Relaxed surfaces of Ag3Zn2SbO6 (R-3c)

Miller indices refer to the conventional cell with roughly a = 5.4 Å, c = 37.5 Å. A slab's termination, or an adsorbate's site, needn't be the most stable one. Unless it was free, the lattice is the bulk crystal's, which may come from another functional.

A (11-20) slab (24 Ag, 48 O, 8 Sb and 16 Zn atoms), relaxed in r2SCAN:
96
Lattice="9.3002 0 0 3.1001 12.5478 0 0 0 24.4211" pbc="T T F"
O 4.656 0.946 7.229
O 1.544 5.327 7.229
O 7.843 1.033 7.292
Ag 4.711 3.002 7.346
Ag 7.75 3.137 7.317
Ag 1.489 3.272 7.346
O 7.657 5.241 7.292
O 1.44 1.154 7.357
O 4.76 5.12 7.357
Zn 6.173 0.213 8.125
Zn 3.109 0.289 8.109
Zn 3.092 5.985 8.109
Zn 9.327 6.06 8.125
Sb 9.306 0.196 8.246
Sb 6.194 6.078 8.246
O 4.727 7.291 8.811
O 4.573 11.531 8.811
O 7.647 7.293 8.882
O 10.954 11.529 8.882
Ag 4.65 9.411 9.001
Ag 7.682 9.378 9.132
Ag 10.918 9.444 9.132
O 10.831 7.361 9.15
O 7.77 11.461 9.15
O 9.297 1.067 9.984
Ag 3.1 3.137 10.019
Ag 6.179 3.101 10.034
Ag 9.321 3.173 10.034
O 6.204 5.207 9.984
O 3.158 1.026 10.057
O 6.142 1.013 10.059
O 3.043 5.248 10.057
O 9.358 5.261 10.059
Sb 10.856 6.334 10.837
Sb 7.745 12.488 10.837
Zn 4.631 6.279 10.891
Zn 7.764 6.306 10.885
Zn 4.669 12.543 10.891
Zn 10.837 12.516 10.885
O 9.368 7.337 11.718
O 3.046 7.361 11.69
Ag 9.3 9.411 11.728
O 6.254 11.461 11.69
O 9.233 11.485 11.718
Ag 6.193 9.367 11.763
Ag 3.107 9.454 11.763
O 6.181 7.272 11.852
O 3.119 11.55 11.852
O 4.631 0.998 12.57
O 1.569 5.276 12.57
O 1.496 1.087 12.731
O 7.818 1.063 12.703
Ag 4.643 3.094 12.658
Ag 7.75 3.137 12.694
Ag 1.557 3.18 12.658
O 4.704 5.187 12.731
O 7.682 5.211 12.703
Zn 3.081 0.005 13.53
Zn 6.214 0.032 13.536
Zn 9.287 6.242 13.536
Zn 3.119 6.269 13.53
Sb 9.306 0.06 13.584
Sb 6.195 6.214 13.584
O 4.708 7.3 14.364
O 7.692 7.287 14.362
O 10.847 7.341 14.437
Ag 4.65 9.411 14.402
Ag 7.729 9.375 14.387
Ag 10.871 9.447 14.387
O 4.593 11.522 14.364
O 7.754 11.481 14.437
O 10.908 11.535 14.362
O 9.281 1.087 15.271
Ag 6.132 3.104 15.289
Ag 9.368 3.17 15.289
O 6.219 5.187 15.271
Ag 3.1 3.137 15.42
O 6.097 1.019 15.539
O 9.404 5.255 15.539
O 3.177 1.017 15.61
O 3.023 5.257 15.61
Sb 10.857 6.47 16.175
Sb 7.744 12.352 16.175
Zn 7.723 6.487 16.296
Zn 4.659 6.563 16.312
Zn 4.642 12.259 16.312
Zn 10.877 12.334 16.296
O 9.393 7.307 17.129
O 2.99 7.428 17.064
Ag 6.261 9.276 17.075
Ag 9.3 9.411 17.104
Ag 3.039 9.546 17.075
O 6.31 11.393 17.064
O 9.207 11.515 17.129
O 6.206 7.22 17.192
O 3.094 11.601 17.192

A (01-12) slab (18 Ag, 36 O, 6 Sb and 12 Zn atoms), relaxed in r2SCAN:
72
Lattice="5.3695 0 0 0 12.9251 0 0 0 27.9431" pbc="T T F"
Ag 1.424 1.407 7.82
O 1.62 3.581 7.792
O 1.017 10.126 7.799
Zn 5.347 4.511 8.15
Zn 2.662 10.944 8.133
O 3.7 5.487 8.233
O 4.287 11.982 8.227
Ag 4.185 1.029 8.785
Ag 3.722 7.517 8.792
O 4.275 3.065 9.175
O 3.74 9.569 9.202
Sb 2.659 4.23 9.371
Sb 0.016 10.69 9.352
O 1.023 5.313 9.724
O 1.643 11.813 9.778
Ag 0.975 7.348 10.211
Ag 1.707 0.835 10.455
O 1.78 2.914 10.645
O 0.892 9.383 10.637
Zn 5.351 3.868 10.99
Zn 2.703 10.313 10.969
O 3.562 4.861 11.072
O 4.489 11.342 11.07
Ag 3.581 6.887 11.689
Ag 4.463 0.398 11.757
O 4.51 2.435 12.3
O 3.543 8.903 12.298
Zn 2.685 3.511 12.449
Zn 0.002 9.962 12.432
O 0.84 4.494 12.795
O 1.845 10.958 12.799
Ag 0.911 6.545 13.223
Ag 1.772 0.054 13.311
O 1.705 2.106 13.723
O 0.977 8.571 13.724
Sb 0 3.117 13.972
Sb 2.685 9.579 13.972
O 3.664 4.128 14.22
O 4.392 10.587 14.219
Ag 3.598 6.179 14.632
Ag 4.459 12.613 14.72
O 4.529 1.739 15.148
O 3.524 8.201 15.144
Zn 2.684 2.723 15.494
Zn 5.368 9.196 15.511
O 0.859 3.798 15.643
O 1.826 10.255 15.645
Ag 0.906 5.835 16.186
Ag 1.789 12.271 16.254
O 1.807 1.373 16.871
O 0.881 7.816 16.873
Zn 0.019 2.365 16.953
Zn 2.666 8.845 16.974
O 3.59 3.319 17.298
O 4.477 9.775 17.306
Ag 3.662 5.399 17.488
Ag 4.394 11.811 17.733
O 4.346 0.92 18.219
O 3.726 7.346 18.165
Sb 2.71 2.003 18.572
Sb 5.353 8.468 18.591
O 1.63 9.589 18.741
O 1.094 3.168 18.768
Ag 1.185 5.204 19.158
Ag 1.647 11.641 19.151
O 1.669 0.747 19.71
O 1.082 7.177 19.716
Zn 0.022 1.723 19.793
Zn 2.707 8.214 19.81
Ag 3.945 4.826 20.123
O 4.352 9.032 20.144
O 3.75 2.652 20.151

A (11-23) slab (24 Ag, 48 O, 8 Sb and 16 Zn atoms), relaxed in r2SCAN with the first 36 atoms held:
96
Lattice="9.3002 0 0 -1.55 12.8318 0 0 0 25.3854" pbc="T T F"
O 1.554 5.318 10.7
O 4.725 5.29 10.834
O 7.672 5.291 10.827
Ag 0 9.583 10.76
Ag 3.076 9.574 10.8
Ag 6.224 9.574 10.8
O -0.079 11.631 11.185
O 6.275 11.632 11.178
O 3.104 11.603 11.311
Zn 0 6.137 11.881
Zn 3.1 6.133 11.88
Sb 6.2 6.135 11.881
O -0.004 0.667 12.451
O 3.179 0.64 12.577
O 6.125 0.638 12.584
O 4.729 6.979 12.935
O 7.675 6.98 12.928
Ag 0.024 2.696 12.961
Ag 3.1 2.687 13.002
Ag 6.176 2.696 12.961
O 1.546 6.952 13.061
Zn 0 12.268 13.193
Sb 3.1 12.27 13.194
Zn 6.2 12.272 13.194
O 6.204 4.757 13.326
Ag 1.574 9.012 13.426
Ag 4.65 9.021 13.385
Ag 7.726 9.012 13.426
O 0.075 4.728 13.459
O 3.021 4.729 13.452
O 1.625 11.07 13.803
O 4.571 11.069 13.81
O 7.754 11.042 13.936
Sb 1.55 5.573 14.506
Zn 4.65 5.575 14.507
Zn 7.75 5.571 14.506
O 0 1.764 7.221
O 3.149 1.87 7.303
O 6.052 2.178 7.46
Zn 7.693 1 7.782
Ag 0.013 3.767 7.791
Ag 3.031 3.941 7.778
Ag 6.064 4.229 7.799
O 4.621 12.474 7.772
Zn 1.506 0.843 7.928
Sb 4.682 0.903 7.963
O 1.133 8.392 8.032
O 6.112 6.258 8.088
O 2.936 5.987 8.18
Ag -0.804 9.962 8.21
Ag 1.884 10.274 8.237
O 0 5.804 8.283
O 1.77 12.345 8.398
Ag 4.69 10.552 8.743
O -1.443 12.036 8.664
Zn 7.675 6.502 9.148
Zn 4.569 6.586 9.161
Sb 1.447 6.79 9.161
O 7.812 1.144 9.919
O 4.729 1.2 9.904
O 1.509 1.195 9.986
Ag 7.759 3.243 10.328
Ag 1.534 3.283 10.331
O 3.011 7.573 10.272
Ag 4.695 3.266 10.375
O -0.003 7.53 10.381
O 6.175 7.559 10.487
Sb -1.531 12.793 10.481
Zn 1.553 12.81 10.52
Zn 6.247 0.096 10.651
O 4.636 0.055 15.095
O 1.445 0.068 15.411
O 6.263 12.819 15.363
Ag 4.694 2.075 15.457
Ag 7.73 2.052 15.502
Ag 1.499 2.176 15.603
O 0.074 6.4 15.584
O 3.019 6.422 15.579
O 6.195 6.41 15.748
Zn 1.62 11.433 15.837
Zn 4.634 11.421 15.843
Sb 7.767 11.585 15.789
O 4.793 4.075 15.974
O 7.593 4.072 15.958
Ag 0.002 8.483 15.977
Ag 3.095 8.525 16.003
Ag 6.246 8.485 16.097
O 1.553 4.28 16.226
O -0.065 10.524 16.495
O 3.129 10.502 16.568
O 6.33 10.529 16.554
Zn -0.175 4.944 16.996
Zn 3.272 4.979 17
Sb 6.197 5.017 17.12
O 7.725 5.346 18.231
O 4.679 5.366 18.236

A (10-10) slab (42 Ag, 84 O, 14 Sb and 28 Zn atoms), relaxed in r2SCAN:
168
Lattice="5.3695 0 0 0 37.6435 0 0 0 23.8574" pbc="T T F"
O 1.699 17.889 7.238
O 3.67 36.711 7.238
O 1.396 1.126 7.277
O 1.512 5.269 7.334
O 3.584 7.276 7.308
Sb 5.351 12.635 7.303
O 3.973 19.948 7.277
O 3.858 24.091 7.334
O 1.786 26.098 7.308
Sb 0.018 31.457 7.303
Zn 5.226 0.08 7.383
Ag 1.416 3.156 7.438
Zn 5.239 6.284 7.435
O 3.706 11.448 7.383
O 1.626 13.818 7.444
Zn 0.143 18.902 7.383
Ag 3.954 21.978 7.438
Zn 0.13 25.106 7.435
O 1.663 30.269 7.383
O 3.743 32.64 7.444
Ag 3.618 9.385 7.453
Ag 1.671 15.873 7.474
Ag 1.752 28.207 7.453
Ag 3.698 34.695 7.474
Zn 2.536 0.07 8.546
Zn 2.834 18.891 8.546
Sb 2.553 6.284 8.71
O 0.88 11.573 8.719
O 4.448 13.65 8.748
Sb 2.816 25.106 8.71
O 4.49 30.395 8.719
O 0.922 32.472 8.748
O 4.199 5.164 8.778
O 0.915 7.421 8.778
Ag 0.894 9.496 8.818
Zn 2.673 12.601 8.768
O 1.171 23.986 8.778
O 4.454 26.243 8.778
Ag 4.476 28.317 8.818
Zn 2.697 31.423 8.768
Ag 4.493 15.732 8.902
Ag 0.876 34.554 8.902
O 4.294 1.07 9.035
Ag 4.252 3.115 8.952
O 4.557 17.801 8.994
O 1.075 19.891 9.035
Ag 1.118 21.937 8.952
O 0.812 36.623 8.994
O 1.684 5.268 10.222
O 3.438 7.309 10.212
O 3.685 24.09 10.222
O 1.931 26.131 10.212
Sb 5.247 0.008 10.438
Ag 1.606 3.171 10.378
Zn 5.243 6.295 10.353
Ag 3.512 9.407 10.37
Zn 5.362 12.565 10.39
Ag 1.802 15.691 10.45
Sb 0.122 18.829 10.438
Ag 3.763 21.993 10.378
Zn 0.127 25.116 10.353
Ag 1.857 28.229 10.37
Zn 0.007 31.387 10.39
Ag 3.568 34.513 10.45
O 1.543 1.089 10.481
O 3.548 11.514 10.457
O 1.822 13.601 10.472
O 1.79 17.759 10.478
O 3.826 19.911 10.481
O 1.822 30.336 10.457
O 3.547 32.422 10.472
O 3.58 36.581 10.478
O 4.384 1.05 11.932
Ag 4.365 3.137 11.929
O 4.384 5.224 11.926
Zn 2.563 6.268 11.897
O 0.743 7.322 11.94
Ag 0.865 9.402 11.923
O 0.983 11.489 11.916
Sb 2.685 12.548 11.929
O 4.387 13.606 11.941
Ag 4.505 15.694 11.934
O 4.627 17.774 11.918
O 0.986 19.872 11.932
Ag 1.005 21.959 11.929
O 0.986 24.045 11.926
Zn 2.806 25.09 11.897
O 4.627 26.143 11.94
Ag 4.505 28.224 11.923
O 4.387 30.311 11.916
Sb 2.685 31.37 11.929
O 0.983 32.428 11.941
Ag 0.865 34.516 11.934
O 0.743 36.596 11.918
Zn 2.563 0.006 11.96
Zn 2.806 18.828 11.96
O 1.543 5.185 13.377
Sb 5.247 6.266 13.419
O 3.58 7.336 13.38
Ag 3.568 9.404 13.408
O 3.547 11.495 13.385
O 1.822 13.581 13.401
O 3.826 24.006 13.377
Sb 0.122 25.088 13.419
O 1.79 26.158 13.38
Ag 1.802 28.226 13.408
O 1.822 30.317 13.385
O 3.548 32.403 13.401
Ag 1.606 3.103 13.48
Zn 0.007 12.53 13.468
Ag 1.857 15.688 13.488
Zn 0.127 18.801 13.505
Ag 3.763 21.924 13.48
Zn 5.362 31.352 13.468
Ag 3.512 34.51 13.488
Zn 5.243 37.623 13.505
O 1.684 1.006 13.635
O 1.931 17.787 13.645
O 3.685 19.828 13.635
O 3.438 36.608 13.645
O 4.294 5.204 14.822
O 1.075 24.026 14.822
Ag 4.252 3.158 14.905
O 0.812 7.295 14.863
Ag 1.118 21.98 14.905
O 4.557 26.116 14.863
Ag 0.876 9.364 14.956
Ag 4.476 15.6 15.04
Ag 4.493 28.185 14.956
Ag 0.894 34.422 15.04
O 4.199 1.11 15.08
O 0.922 11.446 15.109
Zn 2.697 12.495 15.089
O 4.49 13.522 15.138
O 4.454 17.675 15.08
Sb 2.816 18.812 15.147
O 1.171 19.932 15.08
O 4.448 30.267 15.109
Zn 2.673 31.316 15.089
O 0.88 32.344 15.138
O 0.915 36.496 15.08
Sb 2.553 37.633 15.147
Zn 2.536 6.204 15.311
Zn 2.834 25.026 15.311
Ag 1.416 3.118 16.42
Ag 3.698 9.223 16.384
O 3.743 11.278 16.414
Ag 1.752 15.71 16.405
Zn 0.13 18.811 16.422
Ag 3.954 21.939 16.42
Ag 1.671 28.044 16.384
O 1.626 30.099 16.414
Ag 3.618 34.532 16.405
Zn 5.239 37.633 16.422
O 1.512 1.005 16.523
Zn 5.226 6.193 16.474
O 1.663 13.648 16.475
O 1.786 17.82 16.549
O 3.858 19.826 16.523
Zn 0.143 25.015 16.474
O 3.706 32.47 16.475
O 3.584 36.642 16.549
O 1.396 5.148 16.58
O 3.67 7.207 16.62
Sb 0.018 12.461 16.554
O 3.973 23.969 16.58
O 1.699 26.028 16.62
Sb 5.351 31.282 16.554

A (10-11) slab (18 Ag, 36 O, 6 Sb and 12 Zn atoms), relaxed in r2SCAN with the first 26 atoms held:
72
Lattice="5.3695 0 0 -2.6847 12.6432 0 0 0 27.9611" pbc="T T F"
Ag 0.909 9.147 11.531
O 0.983 7.075 11.815
Sb 2.685 6.037 11.939
O -0.983 4.998 12.064
Ag 4.461 2.926 12.348
O 4.522 0.857 12.655
Zn 0 12.451 12.709
O -1.831 11.425 12.915
Ag -1.817 9.34 13.093
O 3.539 7.255 13.271
O 1.837 5.18 13.532
Zn 0 6.229 13.477
Ag 1.776 3.11 13.839
O 1.701 1.038 14.123
Sb 0 0 14.247
O 0.983 11.605 14.371
Ag 0.909 9.533 14.655
Zn 2.685 6.415 15.016
O 0.847 7.464 14.962
O -0.854 5.388 15.222
Ag 4.502 3.303 15.401
O 4.515 1.218 15.579
Zn 2.685 0.192 15.785
O -1.837 11.786 15.839
Ag -1.776 9.717 16.146
O 3.668 7.645 16.43
O 1.07 4.162 6.717
O 3.666 6.284 7.029
Sb -0.095 5.427 7.433
Ag 1.412 2.297 7.682
O 1.632 0.236 8.042
O 1.001 10.928 8.282
Zn 2.662 11.91 8.289
O 0.977 6.679 8.45
Ag 0.949 8.837 8.542
Zn 2.753 5.876 8.835
O -0.869 4.639 9.026
Ag 4.371 2.586 9.353
O 4.317 0.538 9.501
Sb -0.021 12.08 9.563
O -1.674 10.984 9.767
Ag -1.734 8.962 10.117
O 3.585 6.907 10.347
O 1.851 4.869 10.511
Zn 0.021 5.816 10.501
Ag 1.772 2.745 10.76
O 1.797 0.639 10.928
O 0.849 11.232 11.177
Zn 2.673 12.263 11.208
O 1.658 5.525 16.618
Sb 0 6.608 16.576
Ag 1.728 3.465 16.961
Zn 0.006 0.364 17.32
O 1.809 1.37 17.29
O 0.892 12.013 17.545
Ag 0.92 9.913 17.553
O 0.94 7.85 17.835
O -0.923 5.768 18.13
Ag 4.379 3.723 18.382
Zn 2.697 6.844 18.457
O 4.339 1.673 18.673
Sb 2.692 0.582 18.937
O -1.604 12.042 19.033
Ag -1.491 9.968 19.319
Zn 0.028 6.965 19.612
O -1.534 7.998 19.709
O 1.578 5.965 19.846
Ag 1.586 3.905 19.871
O 1.646 1.779 20.141
Zn 0.016 0.76 20.184
Ag 1.239 10.269 20.253
O 1.051 12.452 20.453
